Relaxed structures: InAs/In0.25Al0.75As0.75Sb0.25 on InAs0.25P0.75(001)

Each layer is strained to the substrate's lattice, and an alloy is one quasirandom cell.

Bulk In0.25Al0.75As0.75Sb0.25, strained in its (001) plane (12 Al, 12 As, 4 In and 4 Sb atoms), relaxed in r2SCAN+rVV10:
32
Lattice="8.3934 0 0 0 8.3934 0 0 0 11.6696" pbc="T T T"
Al 4.292 0.034 0.655
Al 8.291 0.038 0.699
Al 4.221 4.17 0.746
Al 8.368 4.173 0.779
Sb 2.134 0.009 2.142
As 6.25 0.012 2.14
As 2.118 4.188 2.113
As 6.275 4.184 2.123
Al 6.193 2.126 3.49
Al 6.196 6.263 3.497
Al 2.208 2.212 3.587
Al 2.203 6.181 3.598
Sb 8.366 2.049 4.969
As 4.232 2.231 4.98
As 4.234 6.154 5.019
Sb 8.362 6.338 5.027
In 4.271 0.018 6.425
Al 4.225 4.161 6.541
Al 8.273 0.03 6.615
In 8.39 4.162 6.717
Sb 2.044 0.083 8.075
As 6.325 0.104 8.085
As 2.246 4.094 8.079
As 6.16 4.096 8.073
Al 6.275 2.127 9.535
In 6.28 6.276 9.523
Al 2.125 2.191 9.636
In 2.118 6.205 9.634
As 4.234 2.124 10.973
As 8.362 2.148 10.964
As 4.238 6.277 11.14
As 8.356 6.267 11.133

A superlattice of the two layers (20 Al, 41 As, 28 In and 7 Sb atoms), relaxed in r2SCAN:
96
Lattice="8.3934 0 0 0 8.3934 0 0 0 36.2714" pbc="T T T"
In 4.196 8.386 0.636
In 4.23 4.209 0.678
In 0.012 8.385 0.84
In 8.365 4.21 0.886
As 2.157 4.204 2.313
As 2.161 8.389 2.314
As 6.243 8.389 2.306
As 6.237 4.204 2.37
In 2.132 2.101 3.883
In 6.265 2.083 3.899
In 2.132 6.295 3.893
In 6.265 6.314 3.909
As 0.006 2.095 5.43
As 0.006 6.3 5.437
As 4.194 2.095 5.494
As 4.194 6.3 5.501
In 0.003 0.003 7.016
In 0.001 4.196 7.01
In 4.195 0.002 7.06
In 4.198 4.196 7.054
As 2.088 0.001 8.605
As 6.307 0.001 8.607
As 2.088 4.197 8.604
As 6.307 4.197 8.605
In 2.095 2.097 10.172
In 6.297 2.099 10.178
In 2.095 6.297 10.173
In 6.298 6.295 10.178
As 0.003 2.093 11.743
As 4.192 2.094 11.745
As 0.003 6.3 11.745
As 4.192 6.298 11.747
In 4.196 0.001 13.327
In 8.391 0.001 13.318
In 0.016 4.195 13.298
In 4.179 4.195 13.314
As 6.304 4.192 14.841
As 2.09 0.001 14.896
As 6.3 0.001 14.896
As 2.087 4.193 14.902
In 6.308 2.126 16.436
In 6.309 6.264 16.424
In 2.08 2.092 16.476
In 2.078 6.299 16.467
As 4.213 2.118 18.016
As 4.214 6.27 17.996
As 8.37 2.105 18.078
As 8.369 6.285 18.063
Al 4.291 8.381 19.279
Al 4.193 4.204 19.366
Al 8.386 4.203 19.422
Al 8.284 8.384 19.397
As 6.263 4.207 20.741
As 2.119 4.21 20.772
Sb 2.149 8.375 20.799
As 6.227 8.376 20.799
Al 6.183 2.131 22.111
Al 2.214 2.208 22.219
Al 6.187 6.252 22.164
Al 2.208 6.179 22.279
Sb 8.362 2.048 23.596
As 4.234 2.233 23.623
As 4.235 6.148 23.696
Sb 8.357 6.334 23.69
In 4.268 0.023 25.084
Al 4.225 4.152 25.202
Al 8.268 0.037 25.262
In 8.39 4.148 25.369
Sb 2.036 0.088 26.734
As 6.328 0.107 26.743
As 2.245 4.092 26.739
As 6.162 4.093 26.732
Al 6.277 2.127 28.194
In 6.281 6.276 28.185
Al 2.127 2.195 28.3
In 2.12 6.205 28.299
As 4.239 2.122 29.634
As 8.36 2.158 29.623
As 4.242 6.281 29.813
As 8.356 6.258 29.803
Al 4.291 0.042 31.003
Al 8.292 0.045 31.012
Al 4.232 4.164 31.084
Al 8.363 4.167 31.135
As 2.135 4.175 32.446
Sb 2.112 0.026 32.471
As 6.271 0.028 32.466
As 6.265 4.175 32.5
Al 6.205 6.298 33.829
Al 6.204 2.1 33.874
Al 2.205 2.213 33.947
Al 2.203 6.184 33.899
As 4.223 2.119 35.341
As 4.222 6.28 35.303
Sb 8.382 6.275 35.335
Sb 8.382 2.123 35.37
